Relaxed structures from a DFT study of these cases:
- a 2-atom Sb cluster on Si(111), with one CH3 on each top Si atom
- a single Sb adatom on Si(111), with one CH3 on each top Si atom
- a 3-atom Sb cluster on Si(111), with one CH3 on each top Si atom
- a 4-atom Sb cluster on Si(111), with one CH3 on each top Si atom
- a 5-atom Sb cluster on Si(111), with one CH3 on each top Si atom
- a 6-atom Sb cluster on Si(111), with one CH3 on each top Si atom

They can include metastable forms and reference structures, such as a clean host or a free molecule. Learned potentials proposed many of the starting structures, and made any amorphous part.

A slab (C9H36SbSi54, net moment 3 μB), relaxed in r2SCAN+rVV10 with the first 27 atoms held:
100
Lattice="11.531 0 0 -5.7655 9.9861 0 0 0 29.4" pbc="T T F"
H 1.919 1.111 2
H 5.762 1.111 2
H 9.606 1.111 2
H -0.003 4.44 2
H 3.841 4.44 2
H 7.684 4.44 2
H -1.925 7.769 2
H 1.919 7.769 2
H 5.762 7.769 2
Si 1.919 1.111 3.496
Si 5.762 1.111 3.496
Si 9.606 1.111 3.496
Si -0.003 4.44 3.496
Si 3.841 4.44 3.496
Si 7.684 4.44 3.496
Si -1.925 7.769 3.496
Si 1.919 7.769 3.496
Si 5.762 7.769 3.496
Si 3.841 0.002 4.28
Si 7.684 0.002 4.28
Si 11.528 0.002 4.28
Si 1.919 3.33 4.28
Si 5.762 3.33 4.28
Si 9.606 3.33 4.28
Si -0.003 6.659 4.28
Si 3.841 6.659 4.28
Si 7.684 6.659 4.28
Si 3.84 0.002 6.628
Si 7.684 0.002 6.628
Si 11.527 0.002 6.628
Si 1.918 3.33 6.628
Si 5.762 3.33 6.629
Si 9.606 3.33 6.628
Si -0.004 6.659 6.628
Si 3.84 6.659 6.629
Si 7.683 6.659 6.629
Si -0.004 2.221 7.414
Si 3.84 2.221 7.412
Si 7.684 2.221 7.412
Si -1.926 5.55 7.411
Si 1.918 5.549 7.411
Si 5.761 5.55 7.412
Si -3.848 8.879 7.411
Si -0.004 8.879 7.411
Si 3.84 8.879 7.411
Si -0.004 2.222 9.764
Si 3.838 2.222 9.761
Si 7.684 2.222 9.761
Si -1.926 5.549 9.761
Si 1.918 5.55 9.761
Si 5.761 5.55 9.762
Si -3.849 8.88 9.761
Si -0.004 8.879 9.76
Si 3.84 8.88 9.761
Si 5.761 1.113 10.546
Si -1.927 7.769 10.546
Si 1.918 7.769 10.546
Si 1.918 1.112 10.552
Si 9.604 1.112 10.552
Si -0.005 4.442 10.552
Si 3.839 4.441 10.551
Si 7.682 4.441 10.551
Si 5.761 7.769 10.55
C 1.92 1.111 12.458
C 5.763 1.111 12.452
C 9.604 1.11 12.458
C -0.007 4.443 12.458
C 3.837 4.439 12.457
C 7.681 4.441 12.457
C -1.929 7.771 12.452
C 1.914 7.767 12.452
C 5.759 7.769 12.456
H 2.539 0.301 12.848
H 6.383 0.299 12.837
H 10.224 0.301 12.847
H 4.754 0.976 12.846
H 8.594 0.976 12.85
H 6.156 2.049 12.848
H 2.313 2.051 12.849
H 9.994 2.05 12.85
H 4.448 3.624 12.848
H 8.297 3.629 12.848
H -1.018 4.31 12.846
H 2.825 4.316 12.845
H 6.67 4.313 12.846
H 0.381 5.385 12.849
H 4.236 5.376 12.849
H 8.076 5.38 12.848
H -1.316 6.958 12.846
H 2.52 6.95 12.848
H 6.377 6.959 12.847
H 0.899 7.648 12.837
H 4.748 7.638 12.846
H -2.94 7.651 12.845
H -1.528 8.709 12.839
H 2.313 8.703 12.847
H 6.151 8.709 12.848
H 0.91 0.981 12.85
H 0.612 3.635 12.85
Sb -0.005 8.872 15.895

A slab (C9H36SbSi54, net moment 3 μB), relaxed in r2SCAN+rVV10 with the first 27 atoms held:
100
Lattice="11.531 0 0 -5.7655 9.9861 0 0 0 29.4" pbc="T T F"
H 1.919 1.111 2
H 5.762 1.111 2
H 9.606 1.111 2
H -0.003 4.44 2
H 3.841 4.44 2
H 7.684 4.44 2
H -1.925 7.769 2
H 1.919 7.769 2
H 5.762 7.769 2
Si 1.919 1.111 3.496
Si 5.762 1.111 3.496
Si 9.606 1.111 3.496
Si -0.003 4.44 3.496
Si 3.841 4.44 3.496
Si 7.684 4.44 3.496
Si -1.925 7.769 3.496
Si 1.919 7.769 3.496
Si 5.762 7.769 3.496
Si 3.841 0.002 4.28
Si 7.684 0.002 4.28
Si 11.528 0.002 4.28
Si 1.919 3.33 4.28
Si 5.762 3.33 4.28
Si 9.606 3.33 4.28
Si -0.003 6.659 4.28
Si 3.841 6.659 4.28
Si 7.684 6.659 4.28
Si 3.839 0.003 6.628
Si 7.683 0.003 6.628
Si 11.527 0.002 6.627
Si 1.918 3.331 6.628
Si 5.761 3.331 6.628
Si 9.605 3.33 6.628
Si -0.004 6.66 6.628
Si 3.84 6.66 6.628
Si 7.683 6.659 6.628
Si -0.004 2.221 7.412
Si 3.84 2.221 7.413
Si 7.683 2.221 7.413
Si -1.926 5.55 7.411
Si 5.761 5.55 7.413
Si 1.918 5.55 7.411
Si -3.848 8.879 7.411
Si -0.004 8.879 7.411
Si 3.84 8.879 7.411
Si -0.004 2.22 9.76
Si 3.84 2.221 9.762
Si 7.683 2.221 9.762
Si -1.926 5.55 9.76
Si 5.761 5.55 9.762
Si 1.918 5.55 9.759
Si -3.849 8.879 9.76
Si -0.004 8.879 9.759
Si 3.841 8.88 9.759
Si 1.918 1.111 10.55
Si -0.003 4.44 10.545
Si -1.927 7.769 10.547
Si 1.919 7.77 10.545
Si 5.761 1.111 10.551
Si 9.605 1.112 10.55
Si 3.839 4.441 10.551
Si 7.684 4.441 10.551
Si 5.761 7.769 10.55
C 1.916 1.111 12.456
C 5.76 1.111 12.458
C 9.604 1.116 12.457
C -0.001 4.448 12.451
C 3.837 4.443 12.457
C 7.683 4.444 12.457
C -1.928 7.77 12.454
C 1.914 7.773 12.452
C 5.759 7.773 12.457
H 1.299 0.3 12.846
H 5.16 0.288 12.85
H 2.927 0.984 12.848
H 10.617 1.008 12.849
H 5.346 2.043 12.847
H 9.193 2.05 12.844
H 1.521 2.051 12.845
H 3.227 3.627 12.849
H 1.011 4.325 12.842
H 4.848 4.325 12.85
H 8.695 4.325 12.849
H -0.392 5.394 12.832
H 3.433 5.38 12.846
H 7.282 5.383 12.845
H -2.528 6.948 12.847
H 1.306 6.953 12.839
H 5.154 6.953 12.849
H -0.914 7.661 12.843
H 6.771 7.662 12.85
H -2.338 8.703 12.845
H 1.503 8.706 12.841
H 5.349 8.707 12.844
H 9.002 0.295 12.851
H 6.773 1.006 12.85
H -0.618 3.643 12.854
H 7.072 3.63 12.85
H 2.924 7.659 12.851
Sb 0.063 6.605 15.929

A slab (C9H36SbSi54, net moment 3 μB), relaxed in PBEsol with the first 27 atoms held:
100
Lattice="11.531 0 0 -5.7655 9.9861 0 0 0 29.4" pbc="T T F"
H 1.919 1.111 2
H 5.762 1.111 2
H 9.606 1.111 2
H -0.003 4.44 2
H 3.841 4.44 2
H 7.684 4.44 2
H -1.925 7.769 2
H 1.919 7.769 2
H 5.762 7.769 2
Si 1.919 1.111 3.496
Si 5.762 1.111 3.496
Si 9.606 1.111 3.496
Si -0.003 4.44 3.496
Si 3.841 4.44 3.496
Si 7.684 4.44 3.496
Si -1.925 7.769 3.496
Si 1.919 7.769 3.496
Si 5.762 7.769 3.496
Si 3.841 0.002 4.28
Si 7.684 0.002 4.28
Si 11.528 0.002 4.28
Si 1.919 3.33 4.28
Si 5.762 3.33 4.28
Si 9.606 3.33 4.28
Si -0.003 6.659 4.28
Si 3.841 6.659 4.28
Si 7.684 6.659 4.28
Si 3.84 0.002 6.625
Si 7.684 0.002 6.625
Si 11.527 0.002 6.625
Si 1.918 3.33 6.625
Si 5.762 3.33 6.625
Si 9.606 3.33 6.625
Si -0.004 6.659 6.625
Si 3.84 6.659 6.625
Si 7.683 6.659 6.625
Si -0.004 2.221 7.408
Si 3.84 2.221 7.405
Si 7.684 2.221 7.405
Si -1.926 5.55 7.405
Si 1.918 5.549 7.405
Si 5.761 5.55 7.406
Si -3.848 8.879 7.405
Si -0.004 8.879 7.405
Si 3.84 8.879 7.405
Si -0.004 2.222 9.756
Si 3.838 2.222 9.753
Si 7.684 2.222 9.753
Si -1.926 5.549 9.752
Si 1.918 5.55 9.752
Si 5.761 5.55 9.754
Si -3.849 8.88 9.752
Si -0.004 8.879 9.751
Si 3.84 8.88 9.752
Si 1.918 1.112 10.542
Si 5.761 1.113 10.536
Si 9.604 1.112 10.542
Si -0.005 4.442 10.542
Si 3.839 4.441 10.541
Si 7.682 4.441 10.541
Si -1.927 7.769 10.536
Si 1.918 7.769 10.536
Si 5.761 7.769 10.54
C 1.92 1.111 12.447
C 5.763 1.111 12.441
C 9.604 1.11 12.447
C -0.007 4.443 12.447
C 3.837 4.439 12.446
C 7.681 4.441 12.446
C -1.929 7.771 12.441
C 1.914 7.767 12.441
C 5.759 7.769 12.446
H 2.577 0.317 12.839
H 6.421 0.315 12.828
H 10.262 0.317 12.838
H 0.905 0.94 12.841
H 4.75 0.935 12.837
H 8.589 0.935 12.841
H 2.28 2.075 12.84
H 6.123 2.073 12.839
H 9.961 2.075 12.841
H 4.486 3.64 12.839
H 8.335 3.645 12.839
H 0.65 3.652 12.841
H -1.023 4.269 12.837
H 2.82 4.275 12.836
H 6.666 4.272 12.837
H 0.348 5.41 12.84
H 4.202 5.401 12.84
H 8.043 5.404 12.839
H -1.279 6.974 12.837
H 2.558 6.966 12.838
H 6.415 6.975 12.838
H -2.945 7.61 12.836
H 0.895 7.607 12.828
H 4.744 7.597 12.837
H -1.561 8.734 12.831
H 2.28 8.728 12.838
H 6.118 8.733 12.839
Sb -0.005 8.872 15.886

A slab (C9H36SbSi54, net moment 3 μB), relaxed in rev-vdW-DF2 with the first 27 atoms held:
100
Lattice="11.531 0 0 -5.7655 9.9861 0 0 0 29.4" pbc="T T F"
H 1.919 1.111 2
H 5.762 1.111 2
H 9.606 1.111 2
H -0.003 4.44 2
H 3.841 4.44 2
H 7.684 4.44 2
H -1.925 7.769 2
H 1.919 7.769 2
H 5.762 7.769 2
Si 1.919 1.111 3.496
Si 5.762 1.111 3.496
Si 9.606 1.111 3.496
Si -0.003 4.44 3.496
Si 3.841 4.44 3.496
Si 7.684 4.44 3.496
Si -1.925 7.769 3.496
Si 1.919 7.769 3.496
Si 5.762 7.769 3.496
Si 3.841 0.002 4.28
Si 7.684 0.002 4.28
Si 11.528 0.002 4.28
Si 1.919 3.33 4.28
Si 5.762 3.33 4.28
Si 9.606 3.33 4.28
Si -0.003 6.659 4.28
Si 3.841 6.659 4.28
Si 7.684 6.659 4.28
Si 3.84 0.002 6.636
Si 7.684 0.002 6.636
Si 11.527 0.002 6.636
Si 1.918 3.33 6.636
Si 5.762 3.33 6.637
Si 9.606 3.33 6.636
Si -0.004 6.659 6.636
Si 3.84 6.659 6.637
Si 7.683 6.659 6.637
Si -0.004 2.221 7.43
Si 3.84 2.221 7.428
Si 7.684 2.221 7.428
Si -1.926 5.55 7.428
Si 1.918 5.549 7.428
Si 5.761 5.55 7.429
Si -3.848 8.879 7.428
Si -0.004 8.879 7.427
Si 3.84 8.879 7.428
Si -0.004 2.222 9.788
Si 3.838 2.222 9.785
Si 7.684 2.222 9.785
Si -1.926 5.549 9.785
Si 1.918 5.55 9.785
Si 5.761 5.55 9.786
Si -3.849 8.88 9.785
Si -0.004 8.879 9.784
Si 3.84 8.88 9.785
Si 1.918 1.112 10.581
Si 5.761 1.113 10.576
Si 9.604 1.112 10.581
Si -0.005 4.442 10.581
Si 3.839 4.441 10.58
Si 7.682 4.441 10.58
Si -1.927 7.769 10.575
Si 1.918 7.769 10.575
Si 5.761 7.769 10.58
C 1.92 1.111 12.497
C 5.763 1.111 12.491
C 9.604 1.11 12.497
C -0.007 4.443 12.497
C 3.837 4.439 12.496
C 7.681 4.441 12.496
C -1.929 7.771 12.491
C 1.914 7.767 12.491
C 5.759 7.769 12.495
H 2.564 0.311 12.89
H 6.409 0.309 12.88
H 10.25 0.311 12.889
H 4.75 0.948 12.888
H 8.59 0.949 12.892
H 0.906 0.953 12.892
H 2.291 2.068 12.891
H 6.134 2.066 12.89
H 9.972 2.067 12.892
H 0.638 3.646 12.892
H 4.474 3.635 12.89
H 8.322 3.639 12.89
H -1.022 4.282 12.888
H 2.821 4.288 12.888
H 6.666 4.286 12.889
H 0.359 5.402 12.892
H 4.214 5.393 12.891
H 8.054 5.397 12.89
H -1.291 6.968 12.888
H 2.546 6.961 12.89
H 6.403 6.969 12.889
H -2.944 7.623 12.888
H 0.896 7.62 12.879
H 4.745 7.61 12.888
H -1.55 8.726 12.882
H 2.291 8.72 12.889
H 6.129 8.726 12.89
Sb -0.005 8.872 15.937

A slab (C9H36Sb2Si54), relaxed in r2SCAN+rVV10 with the first 27 atoms held:
101
Lattice="11.531 0 0 -5.7655 9.9861 0 0 0 29.4" pbc="T T F"
H 1.919 1.111 2
H 5.762 1.111 2
H 9.606 1.111 2
H -0.003 4.44 2
H 3.841 4.44 2
H 7.684 4.44 2
H -1.925 7.769 2
H 1.919 7.769 2
H 5.762 7.769 2
Si 1.919 1.111 3.496
Si 5.762 1.111 3.496
Si 9.606 1.111 3.496
Si -0.003 4.44 3.496
Si 3.841 4.44 3.496
Si 7.684 4.44 3.496
Si -1.925 7.769 3.496
Si 1.919 7.769 3.496
Si 5.762 7.769 3.496
Si 3.841 0.002 4.28
Si 7.684 0.002 4.28
Si 11.528 0.002 4.28
Si 1.919 3.33 4.28
Si 5.762 3.33 4.28
Si 9.606 3.33 4.28
Si -0.003 6.659 4.28
Si 3.841 6.659 4.28
Si 7.684 6.659 4.28
Si 3.84 0.002 6.628
Si 7.683 0.002 6.628
Si 11.528 0.002 6.628
Si 1.919 3.33 6.628
Si 5.761 3.33 6.628
Si 9.606 3.33 6.628
Si -0.004 6.659 6.629
Si 3.84 6.658 6.628
Si 7.684 6.659 6.629
Si -0.002 2.221 7.409
Si 3.84 2.221 7.414
Si 7.683 2.221 7.409
Si -1.925 5.549 7.411
Si 1.919 5.549 7.41
Si 5.762 5.549 7.41
Si -3.847 8.878 7.41
Si -0.004 8.878 7.41
Si 3.84 8.878 7.408
Si -0.001 2.222 9.759
Si 3.84 2.221 9.765
Si 7.682 2.222 9.759
Si -1.925 5.55 9.761
Si 1.918 5.549 9.759
Si 5.762 5.549 9.76
Si -3.845 8.88 9.76
Si -0.005 8.879 9.76
Si 3.84 8.878 9.756
Si 9.606 1.113 10.538
Si -0.003 4.44 10.549
Si 7.684 4.44 10.549
Si -1.925 7.769 10.549
Si 1.918 7.769 10.543
Si 5.764 7.769 10.542
Si 1.918 1.111 10.551
Si 5.763 1.111 10.551
Si 3.84 4.442 10.551
C 9.606 1.109 12.445
C 1.917 7.765 12.448
C 5.754 7.764 12.448
C 1.913 1.107 12.458
C 5.766 1.11 12.458
C -0.005 4.437 12.456
C 3.837 4.443 12.458
C 7.681 4.439 12.456
C -1.928 7.767 12.456
H 2.52 0.288 12.848
H 6.377 0.294 12.85
H 10.206 0.284 12.832
H 0.9 0.988 12.846
H 4.754 0.988 12.849
H 8.592 0.995 12.834
H 6.167 2.047 12.849
H 10.017 2.04 12.841
H 0.6 3.616 12.846
H 8.287 3.619 12.847
H -1.018 4.322 12.845
H 2.823 4.33 12.846
H 6.668 4.323 12.844
H 0.402 5.371 12.849
H 4.243 5.378 12.85
H 8.087 5.373 12.848
H -1.325 6.947 12.847
H 2.523 6.943 12.835
H 6.352 6.942 12.845
H 0.906 7.65 12.843
H -2.942 7.655 12.844
H 4.735 7.652 12.825
H -1.52 8.7 12.848
H 2.327 8.696 12.845
H 2.317 2.042 12.852
H 4.441 3.624 12.852
H 6.154 8.696 12.852
Sb 3.803 7.803 15.981
Sb 9.582 0.287 16.189

A slab (C9H36Sb2Si54), relaxed in r2SCAN+rVV10 with the first 27 atoms held:
101
Lattice="11.531 0 0 -5.7655 9.9861 0 0 0 29.4" pbc="T T F"
H 1.919 1.111 2
H 5.762 1.111 2
H 9.606 1.111 2
H -0.003 4.44 2
H 3.841 4.44 2
H 7.684 4.44 2
H -1.925 7.769 2
H 1.919 7.769 2
H 5.762 7.769 2
Si 1.919 1.111 3.496
Si 5.762 1.111 3.496
Si 9.606 1.111 3.496
Si -0.003 4.44 3.496
Si 3.841 4.44 3.496
Si 7.684 4.44 3.496
Si -1.925 7.769 3.496
Si 1.919 7.769 3.496
Si 5.762 7.769 3.496
Si 3.841 0.002 4.28
Si 7.684 0.002 4.28
Si 11.528 0.002 4.28
Si 1.919 3.33 4.28
Si 5.762 3.33 4.28
Si 9.606 3.33 4.28
Si -0.003 6.659 4.28
Si 3.841 6.659 4.28
Si 7.684 6.659 4.28
Si 3.84 0.001 6.627
Si 7.685 0.001 6.627
Si 11.529 0.001 6.627
Si 1.919 3.329 6.627
Si 5.763 3.329 6.627
Si 9.606 3.33 6.627
Si -0.003 6.658 6.627
Si 3.841 6.658 6.627
Si 7.685 6.659 6.627
Si -0.003 2.219 7.409
Si 3.841 2.219 7.41
Si 7.685 2.22 7.411
Si -1.925 5.549 7.41
Si 1.919 5.548 7.407
Si 5.763 5.549 7.41
Si -3.846 8.877 7.413
Si -0.003 8.878 7.408
Si 3.842 8.878 7.408
Si -0.002 2.219 9.758
Si 3.842 2.22 9.758
Si 7.686 2.22 9.76
Si -1.925 5.55 9.758
Si 1.921 5.548 9.754
Si 5.766 5.55 9.758
Si -3.845 8.878 9.763
Si -0.004 8.879 9.757
Si 3.844 8.879 9.756
Si 1.921 1.112 10.55
Si 5.764 1.111 10.548
Si 9.608 1.11 10.548
Si -0.002 4.439 10.541
Si 3.844 4.439 10.542
Si 7.686 4.439 10.548
Si -1.922 7.768 10.55
Si 1.92 7.769 10.535
Si 5.763 7.768 10.55
C 0 4.436 12.447
C 3.836 4.436 12.447
C 1.923 7.767 12.441
C 1.918 1.114 12.457
C 5.762 1.11 12.454
C 9.607 1.107 12.454
C 7.685 4.439 12.455
C -1.919 7.767 12.456
C 5.761 7.764 12.456
H 2.525 0.296 12.849
H 6.365 0.288 12.846
H 10.209 0.283 12.844
H 0.905 0.998 12.845
H 4.748 0.997 12.843
H 8.594 0.995 12.844
H 2.323 2.05 12.848
H 6.17 2.043 12.846
H 10.017 2.038 12.848
H 0.613 3.618 12.831
H 4.437 3.614 12.843
H 8.287 3.616 12.845
H -1.01 4.313 12.843
H 2.819 4.322 12.827
H 6.672 4.328 12.844
H 0.404 5.369 12.842
H 4.236 5.368 12.85
H 8.096 5.371 12.846
H -1.31 6.95 12.847
H 2.535 6.949 12.826
H 6.366 6.945 12.846
H -2.93 7.65 12.848
H 0.912 7.639 12.834
H 4.748 7.647 12.846
H -1.514 8.703 12.846
H 2.323 8.702 12.836
H 6.166 8.698 12.85
Sb 1.801 4.478 15.995
Sb 2.129 6.928 16.178

A slab (C9H36Sb2Si54), relaxed in r2SCAN+rVV10 with the first 27 atoms held:
101
Lattice="11.531 0 0 -5.7655 9.9861 0 0 0 29.4" pbc="T T F"
H 1.919 1.111 2
H 5.762 1.111 2
H 9.606 1.111 2
H -0.003 4.44 2
H 3.841 4.44 2
H 7.684 4.44 2
H -1.925 7.769 2
H 1.919 7.769 2
H 5.762 7.769 2
Si 1.919 1.111 3.496
Si 5.762 1.111 3.496
Si 9.606 1.111 3.496
Si -0.003 4.44 3.496
Si 3.841 4.44 3.496
Si 7.684 4.44 3.496
Si -1.925 7.769 3.496
Si 1.919 7.769 3.496
Si 5.762 7.769 3.496
Si 3.841 0.002 4.28
Si 7.684 0.002 4.28
Si 11.528 0.002 4.28
Si 1.919 3.33 4.28
Si 5.762 3.33 4.28
Si 9.606 3.33 4.28
Si -0.003 6.659 4.28
Si 3.841 6.659 4.28
Si 7.684 6.659 4.28
Si 3.84 0.002 6.628
Si 7.684 0.002 6.629
Si 11.528 0.002 6.628
Si 1.918 3.33 6.628
Si 5.762 3.331 6.629
Si 9.606 3.331 6.629
Si -0.004 6.66 6.628
Si 3.84 6.66 6.628
Si 7.684 6.66 6.628
Si -0.004 2.221 7.411
Si 3.84 2.22 7.411
Si 7.683 2.221 7.412
Si -1.926 5.55 7.411
Si 1.918 5.55 7.41
Si 5.762 5.55 7.411
Si -3.847 8.879 7.414
Si -0.004 8.879 7.411
Si 3.84 8.879 7.411
Si -0.004 2.22 9.761
Si 3.84 2.22 9.761
Si 7.683 2.222 9.762
Si -1.927 5.551 9.761
Si 1.918 5.551 9.759
Si 5.763 5.551 9.761
Si -3.848 8.879 9.764
Si -0.005 8.88 9.76
Si 3.841 8.88 9.761
Si -0.005 4.44 10.545
Si 3.841 4.44 10.544
Si 1.917 7.771 10.545
Si 1.918 1.113 10.552
Si 5.761 1.112 10.55
Si 9.605 1.112 10.55
Si 7.683 4.441 10.551
Si -1.925 7.769 10.552
Si 5.761 7.769 10.552
C 3.836 4.436 12.449
C 1.915 1.115 12.458
C 5.761 1.112 12.456
C 9.605 1.115 12.456
C -0.004 4.446 12.451
C 7.681 4.443 12.457
C -1.924 7.769 12.458
C 1.918 7.77 12.45
C 5.758 7.768 12.457
H 6.386 0.307 12.847
H 10.234 0.314 12.848
H 0.903 0.991 12.847
H 4.751 0.973 12.846
H 8.596 0.971 12.847
H 2.313 2.053 12.85
H 6.145 2.055 12.847
H 9.985 2.061 12.845
H 0.608 3.634 12.847
H 4.458 3.631 12.844
H -1.014 4.331 12.849
H 2.823 4.296 12.832
H 6.669 4.318 12.846
H 0.4 5.387 12.831
H 4.215 5.38 12.847
H 8.077 5.382 12.847
H 2.531 6.954 12.837
H 6.377 6.96 12.849
H -2.934 7.639 12.849
H 0.908 7.644 12.843
H 4.747 7.635 12.847
H -1.532 8.71 12.848
H 2.318 8.705 12.845
H 6.147 8.709 12.849
H 2.527 0.301 12.851
H 8.295 3.631 12.85
H -1.305 6.96 12.85
Sb 1.8 5.504 15.841
Sb 0.759 5.082 18.051

A slab (C9H36Sb2Si54), relaxed in r2SCAN+rVV10 with the first 27 atoms held:
101
Lattice="11.531 0 0 -5.7655 9.9861 0 0 0 29.4" pbc="T T F"
H 1.919 1.111 2
H 5.762 1.111 2
H 9.606 1.111 2
H -0.003 4.44 2
H 3.841 4.44 2
H 7.684 4.44 2
H -1.925 7.769 2
H 1.919 7.769 2
H 5.762 7.769 2
Si 1.919 1.111 3.496
Si 5.762 1.111 3.496
Si 9.606 1.111 3.496
Si -0.003 4.44 3.496
Si 3.841 4.44 3.496
Si 7.684 4.44 3.496
Si -1.925 7.769 3.496
Si 1.919 7.769 3.496
Si 5.762 7.769 3.496
Si 3.841 0.002 4.28
Si 7.684 0.002 4.28
Si 11.528 0.002 4.28
Si 1.919 3.33 4.28
Si 5.762 3.33 4.28
Si 9.606 3.33 4.28
Si -0.003 6.659 4.28
Si 3.841 6.659 4.28
Si 7.684 6.659 4.28
Si 3.84 0.002 6.628
Si 7.683 0.002 6.629
Si 11.527 0.002 6.628
Si 1.918 3.331 6.628
Si 5.762 3.331 6.628
Si 9.605 3.331 6.628
Si -0.004 6.66 6.628
Si 3.84 6.66 6.628
Si 7.683 6.659 6.628
Si -0.004 2.221 7.41
Si 3.84 2.221 7.41
Si 7.683 2.221 7.413
Si -1.926 5.55 7.411
Si 1.918 5.55 7.41
Si 5.761 5.55 7.411
Si -3.848 8.878 7.411
Si -0.004 8.879 7.413
Si 3.839 8.879 7.413
Si -0.006 2.222 9.76
Si 3.84 2.221 9.759
Si 7.682 2.222 9.763
Si -1.927 5.551 9.761
Si 1.918 5.551 9.759
Si 5.762 5.551 9.761
Si -3.848 8.877 9.761
Si -0.004 8.879 9.763
Si 3.839 8.88 9.763
Si 1.917 1.111 10.544
Si -0.005 4.442 10.545
Si 3.84 4.441 10.545
Si 5.76 1.113 10.552
Si 9.605 1.113 10.552
Si 7.683 4.441 10.551
Si -1.926 7.77 10.551
Si 1.917 7.769 10.551
Si 5.761 7.77 10.55
C 1.921 1.117 12.45
C 5.759 1.115 12.458
C 9.608 1.113 12.457
C -0.007 4.437 12.451
C 3.831 4.44 12.452
C 7.679 4.441 12.457
C -1.927 7.768 12.457
C 1.915 7.766 12.457
C 5.761 7.77 12.456
H 2.538 0.308 12.847
H 6.383 0.31 12.85
H 10.226 0.302 12.847
H 0.912 0.997 12.848
H 4.75 0.977 12.85
H 2.321 2.06 12.829
H 6.144 2.059 12.848
H 10.003 2.053 12.848
H 0.606 3.621 12.837
H 4.425 3.613 12.848
H 8.293 3.629 12.849
H -1.018 4.31 12.842
H 2.813 4.333 12.831
H 6.667 4.314 12.845
H 0.393 5.372 12.848
H 4.241 5.37 12.85
H 8.074 5.38 12.848
H -1.325 6.946 12.848
H 2.531 6.954 12.848
H 6.385 6.965 12.847
H 0.903 7.636 12.846
H 4.751 7.631 12.846
H -2.941 7.657 12.847
H -1.518 8.7 12.85
H 6.145 8.713 12.847
H 8.598 0.984 12.85
H 2.308 8.704 12.851
Sb 2.035 3.198 15.886
Sb 2.76 2.299 18.08

A slab (C9H36Sb2Si54), relaxed in PBEsol with the first 27 atoms held:
101
Lattice="11.531 0 0 -5.7655 9.9861 0 0 0 29.4" pbc="T T F"
H 1.919 1.111 2
H 5.762 1.111 2
H 9.606 1.111 2
H -0.003 4.44 2
H 3.841 4.44 2
H 7.684 4.44 2
H -1.925 7.769 2
H 1.919 7.769 2
H 5.762 7.769 2
Si 1.919 1.111 3.496
Si 5.762 1.111 3.496
Si 9.606 1.111 3.496
Si -0.003 4.44 3.496
Si 3.841 4.44 3.496
Si 7.684 4.44 3.496
Si -1.925 7.769 3.496
Si 1.919 7.769 3.496
Si 5.762 7.769 3.496
Si 3.841 0.002 4.28
Si 7.684 0.002 4.28
Si 11.528 0.002 4.28
Si 1.919 3.33 4.28
Si 5.762 3.33 4.28
Si 9.606 3.33 4.28
Si -0.003 6.659 4.28
Si 3.841 6.659 4.28
Si 7.684 6.659 4.28
Si 3.84 0.002 6.625
Si 7.684 0.002 6.625
Si 11.528 0.002 6.625
Si 1.919 3.33 6.625
Si 5.762 3.33 6.625
Si 9.606 3.33 6.625
Si -0.003 6.659 6.625
Si 3.84 6.659 6.625
Si 7.684 6.659 6.625
Si -0.003 2.221 7.405
Si 3.841 2.221 7.407
Si 7.684 2.221 7.405
Si -1.925 5.55 7.405
Si 1.919 5.549 7.405
Si 5.762 5.549 7.405
Si -3.847 8.878 7.406
Si -0.003 8.878 7.406
Si 3.84 8.878 7.405
Si -0.002 2.222 9.752
Si 3.841 2.221 9.755
Si 7.683 2.222 9.752
Si 1.919 5.55 9.752
Si 5.763 5.55 9.752
Si -1.925 5.55 9.752
Si -3.845 8.879 9.753
Si -0.003 8.879 9.753
Si 3.841 8.879 9.751
Si 1.919 1.112 10.542
Si 5.763 1.111 10.542
Si 9.606 1.113 10.536
Si -0.003 4.441 10.54
Si 3.841 4.441 10.542
Si 7.684 4.441 10.54
Si -1.925 7.769 10.541
Si 1.919 7.769 10.539
Si 5.763 7.769 10.538
C 1.916 1.109 12.448
C 5.765 1.111 12.448
C 9.606 1.113 12.443
C -0.004 4.439 12.446
C 3.838 4.442 12.448
C 7.683 4.44 12.446
C -1.927 7.768 12.447
C 1.918 7.764 12.445
C 5.757 7.765 12.444
H 2.561 0.307 12.839
H 6.414 0.312 12.84
H 10.244 0.305 12.836
H 0.899 0.948 12.839
H 4.749 0.949 12.841
H 8.588 0.959 12.834
H 2.286 2.068 12.843
H 6.133 2.072 12.839
H 9.984 2.069 12.837
H 0.639 3.635 12.837
H 4.481 3.639 12.842
H 8.326 3.637 12.839
H -1.022 4.283 12.837
H 2.82 4.286 12.837
H 6.665 4.283 12.836
H 0.37 5.397 12.84
H 4.21 5.401 12.842
H 8.055 5.399 12.839
H -1.285 6.963 12.839
H 2.561 6.958 12.832
H 6.394 6.959 12.84
H -2.945 7.614 12.837
H 0.902 7.609 12.839
H 4.735 7.612 12.828
H -1.551 8.726 12.84
H 2.296 8.718 12.845
H 6.127 8.721 12.847
Sb 3.817 7.813 15.997
Sb 9.597 0.299 16.22
